Relaxed structures from a DFT study of an interstitial O2 molecule in amorphous In-Ga-Zn oxide (In:Ga:Zn = 2:1:1)

They can include metastable forms and reference structures, such as a clean host or a free molecule. Learned potentials proposed many of the starting structures, and made any amorphous part.

A periodic cell (Ga18In36O101Zn18, charge -2), relaxed in HSE06:
173
Lattice="13.0015 0 0 0 13.0015 0 0 0 13.0015" pbc="T T T"
O 0.582 0.236 0.026
O 3.389 1.758 0.02
Zn 7.164 2.91 0.136
In 2.735 3.629 0.231
O 12.061 6.359 0.164
O 0.72 4.153 0.301
Ga 2.299 12.271 0.391
O 6.69 1.048 0.54
O 7.784 6.249 0.481
In 1.156 6.354 0.558
O 3.83 10.837 0.586
Ga 7.901 8.084 0.732
In 3.746 8.759 0.701
O 9.621 8.77 0.674
O 11.234 11.357 0.664
In 9.494 12.523 0.703
O 5.7 4.066 0.872
Ga 9.18 5.143 0.953
O 3.072 5.529 1.044
O 5.207 7.401 1.065
Zn 4.814 1.282 1.173
O 1.841 8.228 1.199
O 11.372 3.553 1.388
Ga 10.047 2.336 1.52
O 1.086 11.176 1.46
O 8.51 3.509 1.609
O 3.227 0.024 1.844
O 12.13 8.604 1.776
In 12.542 12.637 1.87
Ga 0.773 9.447 2.001
O 10.624 0.686 2.214
O 2.368 3.259 2.349
O 10.052 5.97 2.343
O 7.235 8.676 2.328
In 10.493 9.842 2.283
In 0.183 3.557 2.418
Zn 11.817 6.732 2.448
O 8.926 11.353 2.431
Zn 7.027 0.722 2.62
O 0.584 5.742 2.636
In 4.172 11.367 2.724
O 6.086 12.051 2.693
O 0.375 1.372 2.834
Ga 3.076 4.924 2.803
Zn 7.12 10.503 2.827
Zn 2.398 1.396 2.929
O 5.582 2.042 2.862
In 6.319 4.002 2.915
O 4.089 9.199 2.996
In 5.578 7.641 3.155
O 4.761 5.469 3.345
O 11.658 11.335 3.492
O 7.516 5.492 3.681
O 0.954 9.433 3.836
O 8.442 1.11 3.859
Ga 9.307 5.329 3.884
O 9.917 8.808 3.982
In 9.853 12.47 4.079
O 10.058 3.709 4.357
O 3.31 1.118 4.547
O 2.502 4.857 4.581
O 12.996 3.464 4.719
In 1.005 6.385 4.656
O 11.96 6.504 4.664
O 3.466 11.385 4.677
Zn 5.097 1.709 4.793
O 6.615 9.996 4.804
Ga 12.946 10.657 4.812
In 12.804 1.235 4.881
In 2.852 9.447 4.902
Zn 8.512 9.697 4.856
O 0.75 12.327 4.889
Ga 9.405 2.136 5.067
O 5.937 3.537 5.106
O 10.838 0.957 5.239
O 5.771 7.244 5.195
O 2.614 7.448 5.24
Zn 11.526 4.587 5.393
In 4.507 5.075 5.457
O 9.448 6.193 5.538
Ga 2.507 12.785 5.509
Zn 7.428 6.338 5.574
O 8.82 11.506 5.64
In 10.798 7.949 5.686
Zn 6.761 11.775 5.736
O 11.889 9.744 6.045
O 5.846 0.416 6.065
O 1.353 1.448 6.229
In 1.521 3.6 6.292
O 1.482 10.23 6.498
O 3.578 3.432 6.606
O 8.977 8.834 6.649
O 8.696 2.357 6.714
Zn 7.018 3.352 6.7
In 5.985 8.814 6.692
O 1.041 5.811 6.776
O 3.926 9.118 6.819
O 7.992 7.877 7.067
O 7.37 5.219 7.246
O 11.289 4.656 7.305
O 4.518 5.901 7.335
In 2.876 7.143 7.298
O 6.741 10.647 7.441
O 3.03 12.615 7.397
In 9.35 5.652 7.783
In 5.018 0.697 7.923
O 10.795 7.2 7.864
In 12.881 10.387 7.853
In 8.932 10.576 7.865
In 2.975 10.567 8.011
O 12.697 12.535 8.097
In 1.343 0.907 8.24
O 0.43 2.898 8.162
O 6.496 2.301 8.276
In 12.684 6.025 8.331
In 8.345 1.139 8.417
Ga 3.823 3.728 8.381
O 9.483 12.414 8.444
O 10.954 10.131 8.738
O 2.405 4.818 8.849
In 6.105 6.049 8.836
O 5.885 8.081 8.763
O 3.496 1.859 8.859
In 11.457 3.298 8.919
O 6.51 12.773 9.1
Ga 11.169 12.778 9.076
O 10.519 1.53 9.18
O 12.911 7.927 9.163
O 2.846 7.648 9.273
Ga 11.113 8.395 9.302
O 1.388 10.345 9.341
Ga 6.29 10.936 9.273
O 5.231 4.245 9.444
O 9.585 4.227 9.374
O 4.462 10.581 9.495
O 7.904 10.023 9.729
O 8.016 6.318 9.8
Zn 1.207 3.59 9.915
Ga 6.406 2.904 10.108
O 12.55 4.771 10.073
Zn 4.55 8.406 10.087
O 1.261 1.417 10.334
O 8.054 1.719 10.443
Zn 8.135 8.145 10.4
In 3.078 5.8 10.55
In 1.385 8.651 10.591
Ga 8.697 4.923 10.812
O 10.157 7.983 10.773
O 11.755 12.639 10.863
In 3.334 1.468 10.991
O 5.401 1.66 11.009
O 4.97 6.487 11.045
Zn 9.907 1.785 11.137
O 2.77 3.751 11.177
O 11.792 2.469 11.419
O 7.176 4.056 11.45
O 5.93 11.352 11.418
In 6.866 0.251 11.516
Ga 12.902 0.99 11.507
Ga 4.131 10.949 11.525
O 1.637 6.81 11.6
O 3.479 9.178 11.575
O 2.974 12.381 11.62
O 12.734 9.372 11.766
Zn 7.67 10.385 11.771
Zn 12.139 11.128 11.959
O 8.502 12.018 12.031
O 7.232 8.608 12.11
O 9.85 4.838 12.247
In 11.927 4.393 12.285
In 11.255 8.145 12.564
In 5.786 5.833 12.827
O 9.476 1.502 12.979

A periodic cell (Ga18In36O99Zn18), relaxed in r2SCAN:
171
Lattice="13.0015 0 0 0 13.0015 0 0 0 13.0015" pbc="T T T"
O 0.48 0.431 0.042
O 3.186 1.703 0.039
O 12.011 6.351 0.143
Zn 7.182 2.849 0.152
In 2.707 3.673 0.212
O 0.69 4.17 0.292
Ga 2.16 12.623 0.407
O 7.815 6.297 0.471
In 9.569 12.589 0.459
O 6.591 0.975 0.573
In 1.084 6.409 0.577
O 9.559 8.796 0.639
O 11.279 11.379 0.554
Ga 7.818 8.15 0.705
O 4.36 10.655 0.746
O 5.638 4.017 0.848
In 3.815 8.64 0.753
Ga 9.202 5.183 0.963
O 5.356 7.332 1.04
Zn 4.721 1.356 1.135
O 3.038 5.596 1.056
O 1.851 8.282 1.189
O 11.304 3.576 1.348
O 1.131 11.264 1.408
Ga 9.955 2.383 1.506
O 8.426 3.576 1.656
O 12.124 8.633 1.724
In 12.493 12.647 1.845
O 3.261 0.012 1.875
Ga 0.763 9.523 1.943
O 10.574 0.721 2.104
O 8.934 11.431 2.096
In 10.439 9.834 2.245
O 2.371 3.283 2.328
O 7.235 8.831 2.347
In 0.13 3.564 2.397
O 10.023 5.995 2.384
Zn 6.908 0.705 2.6
Zn 11.746 6.844 2.585
O 0.521 5.768 2.652
In 4.185 11.313 2.749
O 0.358 1.376 2.822
O 5.493 2.071 2.829
Ga 3.021 4.979 2.81
Zn 7.292 10.678 2.758
Zn 2.378 1.426 2.95
In 6.283 4.036 2.89
In 5.666 7.587 3.126
O 4.134 9.096 3.108
O 6.076 12.036 3.244
O 4.709 5.58 3.441
O 11.576 11.332 3.441
O 7.39 5.638 3.689
O 8.347 1.129 3.801
O 0.907 9.456 3.792
Ga 9.216 5.395 3.906
O 9.895 8.679 3.896
In 9.722 12.464 3.862
O 9.939 3.74 4.345
O 3.24 1.145 4.59
O 2.419 4.775 4.581
Zn 5.043 1.71 4.726
O 12.885 3.439 4.699
In 0.923 6.371 4.679
O 11.866 6.527 4.726
O 3.446 11.354 4.696
Zn 8.254 9.174 4.775
Ga 12.87 10.649 4.786
O 8.256 11.148 4.759
O 0.697 12.308 4.841
In 12.701 1.196 4.857
In 2.797 9.392 4.889
Ga 9.329 2.13 5.023
O 10.706 0.867 5.147
O 5.902 3.539 5.068
O 6.544 8.033 5.066
O 2.575 7.379 5.253
Zn 11.438 4.588 5.374
In 4.367 4.928 5.49
Zn 6.698 11.962 5.509
Ga 2.445 12.75 5.485
O 9.343 6.195 5.6
Zn 7.341 6.337 5.609
In 10.657 8.01 5.77
O 5.841 0.532 6.033
O 11.806 9.799 6.05
O 1.236 1.429 6.235
In 1.422 3.557 6.279
O 1.457 10.197 6.483
O 8.798 8.75 6.649
O 8.637 2.366 6.681
Zn 6.962 3.347 6.673
O 3.511 3.43 6.7
O 0.994 5.746 6.776
O 3.895 9.062 6.783
In 5.914 8.78 6.935
O 4.762 6.242 7.044
O 7.346 5.251 7.225
O 6.685 10.71 7.198
O 11.262 4.578 7.309
In 2.831 7.062 7.33
O 2.995 12.615 7.369
In 9.362 5.538 7.806
In 8.946 10.383 7.833
In 4.94 0.707 7.861
O 10.747 7.17 7.92
In 12.872 10.342 7.859
In 2.965 10.545 7.984
O 12.631 12.499 8.045
O 9.441 12.34 8.082
In 1.273 0.851 8.248
O 6.407 2.334 8.246
O 0.469 2.912 8.244
In 8.274 1.087 8.345
In 12.62 6.032 8.315
Ga 3.73 3.633 8.495
O 2.487 4.974 8.807
O 10.948 10.149 8.811
O 3.429 1.812 8.89
In 6.091 6.007 8.852
O 6.119 8.061 8.865
In 11.453 3.215 8.961
Ga 11.057 12.676 8.976
O 6.479 12.811 9.015
O 10.411 1.437 9.117
O 12.935 7.973 9.095
Ga 6.28 10.989 9.15
O 2.946 7.71 9.282
O 4.544 10.433 9.327
O 9.556 4.114 9.413
O 5.167 4.255 9.449
Ga 11.12 8.389 9.351
O 1.393 10.399 9.356
O 7.853 10.054 9.64
O 8.048 6.276 9.751
Zn 1.203 3.716 9.912
Ga 6.367 2.904 10.093
O 12.524 4.8 10.07
Zn 4.627 8.511 10.11
O 1.229 1.3 10.34
O 7.962 1.741 10.379
Zn 8.061 8.131 10.352
In 3.117 5.875 10.585
In 1.421 8.693 10.59
Ga 8.686 4.904 10.82
O 10.086 7.987 10.77
O 11.655 12.612 10.804
In 3.272 1.403 10.996
O 5.045 6.532 10.996
O 5.334 1.709 11.059
Zn 9.799 1.851 11.058
O 2.755 3.764 11.128
O 11.704 2.481 11.295
O 5.917 11.379 11.322
Ga 12.792 0.977 11.433
In 6.807 0.271 11.49
O 7.124 4.079 11.468
O 1.633 6.841 11.607
O 3.518 9.211 11.639
O 12.697 9.326 11.7
Zn 7.69 10.426 11.683
Zn 12.083 11.065 11.811
O 8.528 12.083 11.803
O 3.015 12.326 11.78
Ga 4.226 10.936 11.875
O 7.186 8.669 12.055
In 11.899 4.399 12.257
O 9.819 4.813 12.253
In 11.203 8.137 12.563
In 5.883 5.758 12.741
O 9.288 1.644 12.92
